Relaxed point defects in Cs18Ti4O17 (P-1)

Each is one defect in a periodic cell, named by the atoms that it adds and removes. Nearby atoms may have rearranged, and its site needn't be the most stable one. Unless it was free, the lattice is the bulk crystal's, which may come from another functional.

One interstitial O atom (Cs36O35Ti8), relaxed in r2SCAN with the lattice free:
79
Lattice="4.9762 -1.2656 10.6637 13.8279 0.0286 0.1017 17.6545 13.9174 0.1978" pbc="T T T"
Cs 17.582 7.759 0.234
Cs 9.072 1.895 0.562
Cs 25.173 9.178 0.771
O 11.991 4.226 0.887
O 27.751 10.91 0.904
O 13.231 1.537 1.515
Cs 5.316 1.449 1.616
O 15.029 8.219 1.704
Cs 21.054 8.543 1.684
Cs 18.514 11.352 1.662
Cs 16.73 4.466 1.774
O 7.182 3.901 2.093
Ti 12.627 3.124 2.219
Ti 14.47 9.891 2.248
O 22.803 10.714 2.304
O 19.209 6.279 2.351
O 20.924 13.073 2.356
Cs 9.685 5.088 2.722
Cs 25.382 12.396 2.661
O 13.996 3.91 3.17
O 15.835 10.672 3.195
Ti 19.989 4.932 3.335
Ti 21.694 11.739 3.348
O 11.23 2.81 3.358
O 26.834 9.602 3.401
Cs 11.561 -0.184 3.781
Cs 15.226 1.092 3.808
Cs 13.455 6.805 3.886
O 20.353 10.61 3.921
Cs 17.074 7.99 3.972
O 18.66 3.914 4.088
O 21.113 5.586 4.642
O 22.659 12.366 4.773
Cs 24.163 9.662 4.905
Cs 8.577 2.078 4.953
O 26.671 13.094 4.967
Cs 16.009 4.414 5.42
Cs 17.866 11.36 5.429
Cs 18.603 1.295 5.495
Cs 20.46 8.24 5.504
O 9.799 -0.439 5.957
Cs 12.306 2.992 6.019
Cs 27.893 10.576 5.971
O 13.81 0.288 6.151
O 15.356 7.069 6.282
O 17.809 8.741 6.836
O 16.116 2.044 7.003
Cs 19.395 4.664 6.953
Cs 23.014 5.85 7.038
Cs 21.244 11.562 7.116
Cs 24.908 12.839 7.143
O 9.636 3.053 7.523
Ti 14.775 0.915 7.576
Ti 16.48 7.723 7.589
O 25.239 9.844 7.566
O 20.635 1.982 7.729
O 22.473 8.744 7.754
Cs 26.785 7.567 8.202
Cs 11.087 0.258 8.263
O 15.545 -0.418 8.568
O 13.666 1.941 8.62
O 17.261 6.376 8.574
Ti 21.999 2.764 8.677
Ti 23.842 9.531 8.705
O 29.287 8.754 8.831
Cs 15.416 4.112 9.24
O 21.441 4.435 9.22
Cs 19.739 8.189 9.151
Cs 17.955 1.303 9.262
Cs 31.153 11.206 9.308
O 23.238 11.118 9.409
O 8.719 1.744 10.02
O 24.478 8.428 10.037
Cs 11.297 3.477 10.153
Cs 27.397 10.76 10.362
Cs 6.931 -0.516 10.664
Cs 18.887 4.895 10.69
Cs 34.515 11.905 10.924
O 29.55 12.653 10.893
